Relaxed structures from a DFT study of BHF2 adsorbed on Ir(211)

They can include metastable forms and reference structures, such as a clean host or a free molecule. Learned potentials proposed many of the starting structures, and made any amorphous part.

A slab (BF2HIr72), relaxed in rev-vdW-DF2 with the first 36 atoms held:
76
Lattice="10.5678 0 0 -2.1136 10.3543 0 0 0 25" pbc="T T F"
Ir 9.511 0.863 6
Ir 7.397 2.589 6
Ir 5.284 4.314 6
Ir 3.17 6.04 6
Ir 1.057 7.766 6
Ir -1.057 9.492 6
Ir 3.523 0 6.788
Ir 1.409 1.726 6.788
Ir -0.705 3.451 6.788
Ir 7.75 5.177 6.788
Ir 5.636 6.903 6.788
Ir 3.523 8.629 6.788
Ir 5.988 0.863 7.575
Ir 3.875 2.589 7.575
Ir 1.761 4.314 7.575
Ir -0.352 6.04 7.575
Ir 8.102 7.766 7.575
Ir 5.988 9.492 7.575
Ir 0 0 8.363
Ir 8.454 1.726 8.363
Ir 6.341 3.451 8.363
Ir 4.227 5.177 8.363
Ir 2.114 6.903 8.363
Ir 0 8.629 8.363
Ir 2.466 0.863 9.151
Ir 0.352 2.589 9.151
Ir 8.806 4.314 9.151
Ir 6.693 6.04 9.151
Ir 4.579 7.766 9.151
Ir 2.466 9.492 9.151
Ir 7.045 0 9.938
Ir 4.932 1.726 9.938
Ir 2.818 3.451 9.938
Ir 0.705 5.177 9.938
Ir -1.409 6.903 9.938
Ir 7.045 8.629 9.938
Ir 9.497 0.843 10.717
Ir 7.382 2.571 10.716
Ir 5.267 4.296 10.719
Ir 3.155 6.02 10.72
Ir 1.04 7.746 10.718
Ir -1.071 9.472 10.716
Ir 1.392 1.698 11.455
Ir 9.841 3.425 11.456
Ir 7.726 5.154 11.457
Ir 5.617 6.878 11.456
Ir 3.501 8.605 11.457
Ir 1.39 10.328 11.456
Ir 5.997 0.873 12.257
Ir 3.891 2.589 12.264
Ir 1.768 4.318 12.257
Ir -0.349 6.045 12.258
Ir 8.108 7.78 12.258
Ir 5.989 9.508 12.264
Ir 0.002 0.002 13.137
Ir 8.461 1.736 13.129
Ir 6.346 3.452 13.139
Ir 4.228 5.173 13.145
Ir 2.112 6.902 13.149
Ir -0.005 8.625 13.145
Ir 2.452 0.844 13.776
Ir 0.346 2.579 13.774
Ir 8.8 4.306 13.776
Ir 6.683 6.022 13.78
Ir 4.559 7.74 13.769
Ir 2.442 9.467 13.775
Ir 4.868 1.649 14.522
Ir 2.761 3.371 14.499
Ir 0.65 5.104 14.503
Ir 9.096 6.833 14.501
Ir 6.96 8.56 14.517
Ir 4.898 10.263 14.558
H 6.236 1.109 15.613
B 6.357 10.038 16.207
F 9.331 0.682 16.472
F 5.923 9.341 17.276

A slab (BF2HIr72), relaxed in rev-vdW-DF2 with the first 36 atoms held:
76
Lattice="10.5678 0 0 -2.1136 10.3543 0 0 0 25" pbc="T T F"
Ir 9.511 0.863 6
Ir 7.397 2.589 6
Ir 5.284 4.314 6
Ir 3.17 6.04 6
Ir 1.057 7.766 6
Ir -1.057 9.492 6
Ir 3.523 0 6.788
Ir 1.409 1.726 6.788
Ir -0.705 3.451 6.788
Ir 7.75 5.177 6.788
Ir 5.636 6.903 6.788
Ir 3.523 8.629 6.788
Ir 5.988 0.863 7.575
Ir 3.875 2.589 7.575
Ir 1.761 4.314 7.575
Ir -0.352 6.04 7.575
Ir 8.102 7.766 7.575
Ir 5.988 9.492 7.575
Ir 0 0 8.363
Ir 8.454 1.726 8.363
Ir 6.341 3.451 8.363
Ir 4.227 5.177 8.363
Ir 2.114 6.903 8.363
Ir 0 8.629 8.363
Ir 2.466 0.863 9.151
Ir 0.352 2.589 9.151
Ir 8.806 4.314 9.151
Ir 6.693 6.04 9.151
Ir 4.579 7.766 9.151
Ir 2.466 9.492 9.151
Ir 7.045 0 9.938
Ir 4.932 1.726 9.938
Ir 2.818 3.451 9.938
Ir 0.705 5.177 9.938
Ir -1.409 6.903 9.938
Ir 7.045 8.629 9.938
Ir 9.496 0.845 10.719
Ir 7.383 2.57 10.719
Ir 5.269 4.296 10.719
Ir 3.156 6.021 10.719
Ir 1.042 7.747 10.719
Ir -1.072 9.474 10.719
Ir 1.387 1.698 11.454
Ir 9.841 3.424 11.454
Ir 7.727 5.15 11.454
Ir 5.614 6.876 11.454
Ir 3.5 8.601 11.454
Ir 1.386 10.327 11.455
Ir 5.992 0.868 12.254
Ir 3.879 2.594 12.254
Ir 1.766 4.32 12.254
Ir -0.35 6.046 12.255
Ir 8.107 7.77 12.255
Ir 5.993 9.497 12.254
Ir 8.453 1.724 13.149
Ir 6.339 3.45 13.149
Ir 4.226 5.175 13.149
Ir 2.112 6.901 13.149
Ir -0.002 8.627 13.15
Ir 8.452 10.352 13.15
Ir 2.454 0.849 13.778
Ir 0.34 2.573 13.777
Ir 8.795 4.299 13.776
Ir 6.681 6.026 13.776
Ir 4.566 7.751 13.776
Ir 2.456 9.477 13.776
Ir 4.872 1.652 14.498
Ir 2.757 3.377 14.499
Ir 0.645 5.1 14.498
Ir 9.101 6.83 14.5
Ir 6.98 8.555 14.498
Ir 4.871 10.28 14.498
H -0.208 10.237 16.874
B 0.192 9.124 17.049
F 1.487 8.851 17.093
F -0.655 8.119 17.255

A slab (BF2HIr72), relaxed in rev-vdW-DF2 with the first 36 atoms held:
76
Lattice="10.5678 0 0 -2.1136 10.3543 0 0 0 25" pbc="T T F"
Ir 9.511 0.863 6
Ir 7.397 2.589 6
Ir 5.284 4.314 6
Ir 3.17 6.04 6
Ir 1.057 7.766 6
Ir -1.057 9.492 6
Ir 3.523 0 6.788
Ir 1.409 1.726 6.788
Ir -0.705 3.451 6.788
Ir 7.75 5.177 6.788
Ir 5.636 6.903 6.788
Ir 3.523 8.629 6.788
Ir 5.988 0.863 7.575
Ir 3.875 2.589 7.575
Ir 1.761 4.314 7.575
Ir -0.352 6.04 7.575
Ir 8.102 7.766 7.575
Ir 5.988 9.492 7.575
Ir 0 0 8.363
Ir 8.454 1.726 8.363
Ir 6.341 3.451 8.363
Ir 4.227 5.177 8.363
Ir 2.114 6.903 8.363
Ir 0 8.629 8.363
Ir 2.466 0.863 9.151
Ir 0.352 2.589 9.151
Ir 8.806 4.314 9.151
Ir 6.693 6.04 9.151
Ir 4.579 7.766 9.151
Ir 2.466 9.492 9.151
Ir 7.045 0 9.938
Ir 4.932 1.726 9.938
Ir 2.818 3.451 9.938
Ir 0.705 5.177 9.938
Ir -1.409 6.903 9.938
Ir 7.045 8.629 9.938
Ir 9.496 0.845 10.719
Ir 7.382 2.57 10.719
Ir 5.269 4.296 10.719
Ir 3.156 6.022 10.719
Ir 1.042 7.748 10.719
Ir -1.072 9.473 10.719
Ir 1.386 1.699 11.454
Ir 9.841 3.425 11.454
Ir 7.728 5.15 11.454
Ir 5.614 6.875 11.454
Ir 3.501 8.601 11.454
Ir 1.387 10.327 11.454
Ir 5.992 0.868 12.256
Ir 3.879 2.594 12.254
Ir 1.766 4.32 12.254
Ir -0.348 6.045 12.254
Ir 8.106 7.771 12.254
Ir 5.993 9.497 12.254
Ir 8.453 1.724 13.149
Ir 6.339 3.45 13.149
Ir 4.226 5.175 13.149
Ir 2.112 6.901 13.149
Ir -0.002 8.627 13.149
Ir 8.453 10.352 13.149
Ir 2.453 0.85 13.776
Ir 0.341 2.574 13.777
Ir 8.795 4.3 13.777
Ir 6.681 6.026 13.777
Ir 4.569 7.75 13.776
Ir 2.453 9.476 13.78
Ir 4.87 1.653 14.499
Ir 2.756 3.378 14.499
Ir 0.643 5.103 14.499
Ir 9.098 6.828 14.499
Ir 6.985 8.553 14.499
Ir 4.873 10.279 14.499
H 1.637 8.549 16.729
B 2.337 9.378 17.234
F 3.973 0.22 17.556
F 3.598 9.112 17.55

A slab (BF2HIr72), relaxed in rev-vdW-DF2 with the first 36 atoms held:
76
Lattice="10.5678 0 0 -2.1136 10.3543 0 0 0 25" pbc="T T F"
Ir 9.511 0.863 6
Ir 7.397 2.589 6
Ir 5.284 4.314 6
Ir 3.17 6.04 6
Ir 1.057 7.766 6
Ir -1.057 9.492 6
Ir 3.523 0 6.788
Ir 1.409 1.726 6.788
Ir -0.705 3.451 6.788
Ir 7.75 5.177 6.788
Ir 5.636 6.903 6.788
Ir 3.523 8.629 6.788
Ir 5.988 0.863 7.575
Ir 3.875 2.589 7.575
Ir 1.761 4.314 7.575
Ir -0.352 6.04 7.575
Ir 8.102 7.766 7.575
Ir 5.988 9.492 7.575
Ir 0 0 8.363
Ir 8.454 1.726 8.363
Ir 6.341 3.451 8.363
Ir 4.227 5.177 8.363
Ir 2.114 6.903 8.363
Ir 0 8.629 8.363
Ir 2.466 0.863 9.151
Ir 0.352 2.589 9.151
Ir 8.806 4.314 9.151
Ir 6.693 6.04 9.151
Ir 4.579 7.766 9.151
Ir 2.466 9.492 9.151
Ir 7.045 0 9.938
Ir 4.932 1.726 9.938
Ir 2.818 3.451 9.938
Ir 0.705 5.177 9.938
Ir -1.409 6.903 9.938
Ir 7.045 8.629 9.938
Ir 9.496 0.844 10.719
Ir 7.382 2.571 10.719
Ir 5.269 4.296 10.719
Ir 3.155 6.022 10.719
Ir 1.042 7.748 10.719
Ir -1.071 9.473 10.719
Ir 1.387 1.698 11.454
Ir 9.841 3.424 11.455
Ir 7.727 5.15 11.454
Ir 5.614 6.876 11.454
Ir 3.5 8.601 11.454
Ir 1.387 10.327 11.454
Ir 5.994 0.867 12.255
Ir 3.879 2.594 12.254
Ir 1.765 4.32 12.253
Ir -0.348 6.045 12.254
Ir 8.106 7.771 12.254
Ir 5.991 9.497 12.255
Ir 6.339 3.449 13.15
Ir 4.226 5.176 13.149
Ir 2.112 6.901 13.149
Ir -0.002 8.627 13.149
Ir 8.452 10.352 13.149
Ir 8.453 1.724 13.15
Ir 2.453 0.848 13.776
Ir 0.342 2.575 13.776
Ir 8.795 4.3 13.778
Ir 6.681 6.025 13.777
Ir 4.568 7.751 13.776
Ir 2.454 9.477 13.776
Ir 4.867 1.652 14.498
Ir 2.757 3.377 14.498
Ir 0.644 5.103 14.498
Ir 9.098 6.828 14.499
Ir 6.986 8.552 14.498
Ir 4.873 10.281 14.5
H 8.216 3.349 16.87
F 9.932 1.993 17.111
B 8.633 2.244 17.052
F 7.8 1.225 17.252

A slab (BF2HIr72), relaxed in rev-vdW-DF2 with the first 36 atoms held:
76
Lattice="10.5678 0 0 -2.1136 10.3543 0 0 0 25" pbc="T T F"
Ir 9.511 0.863 6
Ir 7.397 2.589 6
Ir 5.284 4.314 6
Ir 3.17 6.04 6
Ir 1.057 7.766 6
Ir -1.057 9.492 6
Ir 3.523 0 6.788
Ir 1.409 1.726 6.788
Ir -0.705 3.451 6.788
Ir 7.75 5.177 6.788
Ir 5.636 6.903 6.788
Ir 3.523 8.629 6.788
Ir 5.988 0.863 7.575
Ir 3.875 2.589 7.575
Ir 1.761 4.314 7.575
Ir -0.352 6.04 7.575
Ir 8.102 7.766 7.575
Ir 5.988 9.492 7.575
Ir 0 0 8.363
Ir 8.454 1.726 8.363
Ir 6.341 3.451 8.363
Ir 4.227 5.177 8.363
Ir 2.114 6.903 8.363
Ir 0 8.629 8.363
Ir 2.466 0.863 9.151
Ir 0.352 2.589 9.151
Ir 8.806 4.314 9.151
Ir 6.693 6.04 9.151
Ir 4.579 7.766 9.151
Ir 2.466 9.492 9.151
Ir 7.045 0 9.938
Ir 4.932 1.726 9.938
Ir 2.818 3.451 9.938
Ir 0.705 5.177 9.938
Ir -1.409 6.903 9.938
Ir 7.045 8.629 9.938
Ir 9.496 0.844 10.719
Ir 7.383 2.57 10.719
Ir 5.269 4.296 10.719
Ir 3.155 6.022 10.719
Ir 1.042 7.747 10.719
Ir -1.072 9.473 10.719
Ir 1.387 1.699 11.454
Ir 9.841 3.424 11.454
Ir 7.727 5.149 11.455
Ir 5.614 6.876 11.454
Ir 3.501 8.602 11.454
Ir 1.387 10.327 11.454
Ir 5.991 0.869 12.255
Ir 3.88 2.592 12.255
Ir 1.766 4.32 12.254
Ir -0.348 6.046 12.254
Ir 8.106 7.771 12.254
Ir 5.993 9.497 12.254
Ir 8.452 1.724 13.15
Ir 2.112 6.902 13.149
Ir -0.001 8.627 13.149
Ir 8.453 10.353 13.149
Ir 6.339 3.45 13.15
Ir 4.225 5.175 13.15
Ir 2.454 0.849 13.776
Ir 0.339 2.574 13.776
Ir 8.796 4.3 13.776
Ir 6.681 6.026 13.778
Ir 4.568 7.751 13.777
Ir 2.454 9.477 13.776
Ir 4.873 1.653 14.5
Ir 2.754 3.378 14.498
Ir 0.644 5.103 14.498
Ir 9.099 6.829 14.498
Ir 6.984 8.554 14.499
Ir 4.873 10.277 14.498
H 6.034 5.039 16.858
F 7.869 3.86 17.147
B 6.554 3.98 17.053
F 5.823 2.882 17.232
